Relaxed surfaces of SbKY2Te2 (P-3m1)

Miller indices refer to the conventional cell with roughly a = 4.4 Å, c = 11.9 Å. A slab's termination, or an adsorbate's site, needn't be the most stable one. Unless it was free, the lattice is the bulk crystal's, which may come from another functional.

A (0001) slab (2 K, 2 Sb, 4 Te and 4 Y atoms), relaxed in r2SCAN+rVV10:
12
Lattice="4.4253 0 0 0 7.6649 0 0 0 27.2661" pbc="T T F"
K 0 7.657 8.157
Te 0 2.603 10.101
Te 2.213 6.337 10.139
Y 2.213 1.31 11.812
Y 0 5.078 11.876
Sb 0 0.007 13.613
Sb 2.213 3.825 13.653
Y 2.213 6.419 15.39
Y 0 2.522 15.454
Te 0 5.161 17.127
Te 2.213 1.229 17.166
K 2.213 3.841 19.11

A (0001) slab (1 K, 1 Sb, 2 Te and 2 Y atoms), relaxed in r2SCAN+rVV10 with the first 2 atoms held:
6
Lattice="4.4253 0 0 -2.2127 3.8324 0 0 0 24.9223" pbc="T T F"
Sb 0 0 11.289
Y 0 2.555 13.079
Te 0 2.555 7.811
Y 2.213 1.277 9.381
Te 2.213 1.277 14.888
K 0 0 16.998

A (01-12) slab (5 K, 5 Sb, 10 Te and 10 Y atoms), relaxed in r2SCAN+rVV10:
30
Lattice="4.4253 0 0 0 13.9923 0 0 0 28.8155" pbc="T T F"
Te 2.213 7.619 7.614
K 0 4.863 7.732
Sb 2.213 11.837 8.025
Te 2.213 2.087 8.135
Y 0 9.627 8.125
Y 0 13.939 8.334
K 2.213 6.938 11.058
Te 0 9.609 11.11
Y 2.213 11.753 11.191
Y 2.213 2.17 11.253
Te 0 4.29 11.307
Sb 0 13.954 11.323
Te 2.213 11.761 14.277
Sb 2.213 2.099 14.408
Y 0 4.297 14.393
K 0 9.096 14.408
Y 0 13.894 14.423
Te 2.213 6.43 14.538
Sb 0 4.237 17.493
Te 0 13.901 17.508
Y 2.213 2.028 17.563
Y 2.213 6.438 17.624
Te 0 8.582 17.706
K 2.213 11.253 17.757
Y 0 4.252 20.481
Te 2.213 2.112 20.68
Y 0 8.565 20.69
Sb 2.213 6.354 20.791
K 0 13.328 21.084
Te 2.213 10.572 21.201

A (01-13) slab (10 K, 10 Sb, 20 Te and 20 Y atoms), relaxed in r2SCAN+rVV10:
60
Lattice="8.8506 0 0 -2.2127 16.408 0 0 0 29.2311" pbc="T T F"
K 0.001 3.656 7.69
Te 2.239 1.356 8.5
Te 6.61 1.358 8.5
Y 2.214 15.741 9.127
Y 6.636 15.758 9.136
Sb -0.003 13.634 9.244
Sb 4.427 13.633 9.245
Te 0 9.44 9.582
Te 4.424 9.465 9.591
Y 2.208 11.528 9.786
Y 6.641 11.526 9.782
K 2.251 6.894 10.362
K 6.599 6.895 10.362
Te 4.425 4.234 11.118
Te 0 4.258 11.102
Y 2.226 2.139 11.501
Y 6.624 2.139 11.501
Sb 2.213 16.391 12.042
Sb 6.637 16.402 12.047
Y -0.004 14.211 12.36
Y 4.429 14.21 12.36
Te 2.211 12.099 12.724
Te 6.639 12.095 12.723
K 0.001 9.477 13.087
K 4.424 9.483 13.095
Te 2.211 6.941 13.855
Te 6.64 6.942 13.855
Y 4.425 4.822 14.136
Y 0 4.83 14.151
Sb 2.213 2.685 14.616
Sb 6.638 2.685 14.616
Y 0 0.549 15.095
Y 4.425 0.541 15.08
Te 0.002 14.838 15.377
Te 4.424 14.837 15.376
K 2.211 12.302 16.144
K 6.64 12.296 16.136
Te 0.002 9.68 16.507
Te 4.424 9.684 16.509
Y 2.217 7.568 16.871
Y 6.634 7.569 16.871
Sb 0 5.388 17.189
Sb 4.426 5.377 17.185
Y 2.199 3.232 17.73
Y 6.652 3.232 17.73
Te 0 1.137 18.113
Te 4.425 1.112 18.129
K -0.038 14.885 18.869
K 4.464 14.884 18.869
Y 0.004 10.251 19.446
Y 4.422 10.253 19.449
Te 2.213 12.339 19.649
Te 6.639 12.314 19.64
Sb 2.215 8.145 19.988
Sb 6.636 8.146 19.986
Y -0.001 6.038 20.104
Y 4.427 6.021 20.096
Te 2.186 4.015 20.731
Te 6.666 4.013 20.731
K 4.424 1.715 21.541

A (01-11) slab (8 K, 8 Sb, 16 Te and 16 Y atoms), relaxed in r2SCAN+rVV10:
48
Lattice="8.8506 0 0 -2.2127 12.3175 0 0 0 30.1289" pbc="T T F"
K 0 5.93 7.527
Te 2.215 8.394 8.094
Te 6.636 8.396 8.089
Y -0.001 10.124 9.139
Y 4.426 10.114 9.133
Sb 2.216 12.276 9.631
Sb 6.635 12.287 9.633
Y 2.225 1.868 10.463
Y 6.626 1.866 10.472
Te 0 4.032 10.704
Te 4.426 3.992 10.778
K 2.261 6.689 11.163
K 6.589 6.69 11.161
Te 0 9.291 12.018
Te 4.425 9.307 12.018
Y 2.208 11.346 12.656
Y 6.643 11.349 12.653
Sb 2.208 1.142 13.354
Sb 6.643 1.136 13.366
Y -0.001 3.324 13.789
Y 4.427 3.313 13.796
Te 2.211 5.328 14.467
Te 6.639 5.331 14.465
K -0.001 7.946 15.064
K 4.426 7.949 15.064
Te 2.214 10.566 15.662
Te 6.637 10.563 15.664
Y 2.211 0.264 16.333
Y 6.639 0.254 16.34
Sb -0.005 2.441 16.763
Sb 4.43 2.435 16.775
Y 2.218 4.549 17.473
Y 6.633 4.546 17.476
Te 0 6.588 18.111
Te 4.425 6.604 18.111
K 2.164 9.205 18.966
K 6.686 9.204 18.968
Te -0.001 11.903 19.351
Te 4.426 11.863 19.425
Y 0.012 1.711 19.657
Y 4.413 1.709 19.666
Sb 2.21 3.619 20.498
Sb 6.641 3.608 20.496
Y -0.001 5.78 20.996
Y 4.426 5.771 20.99
Te 2.21 7.501 22.035
Te 6.64 7.498 22.04
K 4.426 9.965 22.602
